Relaxed structures: Si0.09375Ge0.90625/Hg0.125Zn0.125Mg0.75S on GaAs(110)

Each layer is strained to the substrate's lattice, and an alloy is one quasirandom cell.

A superlattice of the two layers (Ge58Hg4Mg24S32Si6Zn4), relaxed in r2SCAN:
128
Lattice="7.9917 0 0 0 11.302 0 0 0 31.8232" pbc="T T T"
Ge 1.997 4.338 0.872
Ge 1.937 10.013 0.919
Ge 6.043 10.014 0.908
Si 0.006 0.126 1.024
Ge 3.982 0.058 1.041
Ge 6.003 4.507 1.144
Ge 0.058 5.816 1.073
Ge 3.946 5.81 1.083
Si 0.009 1.63 2.891
Ge 3.985 1.662 2.911
Ge 6.029 3.014 3.049
Ge 1.961 3.063 2.967
Ge 0.017 7.347 2.985
Ge 3.98 7.358 2.981
Ge 6 8.743 2.988
Ge 1.992 8.777 3.009
Ge 0.007 0.281 4.909
Ge 3.991 0.261 4.928
Ge 0.008 5.873 4.946
Ge 3.987 5.87 4.946
Ge 1.989 4.433 5.004
Ge 6.002 4.465 5.01
Ge 1.994 10.158 4.998
Ge 6 10.16 4.975
Ge 3.97 1.69 6.917
Ge 0 7.313 6.924
Ge 3.996 7.319 6.939
Ge 0.028 1.662 6.959
Si 1.993 3.063 6.975
Ge 6 3.064 6.999
Ge 1.989 8.735 6.979
Ge 6.003 8.738 6.965
Ge 3.992 0.249 8.889
Si 0.005 0.274 8.942
Ge 1.995 4.46 8.934
Ge 0.007 5.894 8.911
Ge 3.991 5.889 8.928
Ge 5.998 4.49 8.974
Ge 1.968 10.168 8.966
Ge 6.026 10.172 8.956
Si 0.003 1.644 10.874
Ge 3.997 1.662 10.869
Ge 1.969 3.043 10.947
Ge 6.027 3.041 10.949
Ge 0.008 7.314 10.893
Ge 3.993 7.304 10.917
Ge 1.999 8.727 10.948
Ge 5.997 8.726 10.949
Ge 3.994 0.23 12.83
Ge 0.009 0.286 12.854
Ge 6.016 4.518 12.921
Ge 0.013 5.932 12.891
Ge 3.989 5.912 12.932
Ge 1.984 10.147 12.943
Ge 1.98 4.477 12.964
Ge 6.014 10.156 12.954
Ge 3.964 1.69 14.762
Ge 6.06 2.944 14.807
Ge 1.979 8.588 14.843
Si 1.949 2.97 14.862
Ge 6.019 8.591 14.854
Ge 0.049 1.492 14.983
Ge 0.004 7.163 14.982
Ge 3.998 7.206 15.011
Hg 4.013 0.109 16.672
Zn 0.014 11.211 16.842
S 2.002 4 16.864
S 5.994 4.027 16.912
Mg 4.008 5.49 16.946
Mg 7.984 5.482 16.944
S 1.905 9.757 16.879
S 6.104 9.754 16.905
Mg 1.992 8.252 18.823
S 0.004 1.103 18.911
Mg 1.994 2.506 18.923
Mg 6.008 2.502 18.884
S 0.014 6.843 18.937
S 3.992 6.861 18.941
Mg 6.01 8.243 18.872
S 4.004 1.198 19.072
S 6.005 4.084 20.736
S 1.996 9.605 20.843
S 1.987 4.024 20.858
Mg 0.006 5.444 20.913
Mg 3.993 5.444 20.923
S 6.003 9.569 20.936
Mg 4.004 10.968 20.926
Mg 7.99 10.986 20.91
S 3.914 1.153 22.829
Hg 6.021 2.573 22.798
Mg 1.983 8.225 22.839
S 0.077 1.052 22.931
Mg 1.971 2.594 22.85
S 4.051 6.891 22.9
S 7.944 6.853 22.889
Zn 6.019 8.216 22.86
S 1.991 4.022 24.819
S 1.849 9.608 24.833
S 6.117 9.573 24.788
S 5.989 4.049 24.889
Mg 3.992 5.433 24.868
Mg 7.984 5.429 24.873
Hg 3.998 10.987 24.918
Zn 7.973 11.02 24.861
S 7.98 1.085 26.79
Mg 6.005 2.53 26.78
Mg 1.957 2.566 26.779
Mg 1.972 8.224 26.813
Mg 6.006 8.2 26.815
S 0.005 6.814 26.873
S 3.977 6.854 26.851
S 3.976 1.212 26.962
S 5.989 4.044 28.655
S 1.981 4.018 28.753
Mg 4.004 5.41 28.828
S 1.992 9.648 28.765
S 5.994 9.593 28.813
Mg 7.971 11.006 28.834
Mg 7.965 5.401 28.852
Mg 4.009 10.993 28.86
Mg 2.001 2.622 30.742
S 3.975 1.183 30.804
S 4.079 6.946 30.828
S 7.918 6.941 30.821
Mg 1.997 8.313 30.787
S 0.013 1.165 30.865
Zn 6.012 8.442 30.886
Hg 5.956 2.959 31.036
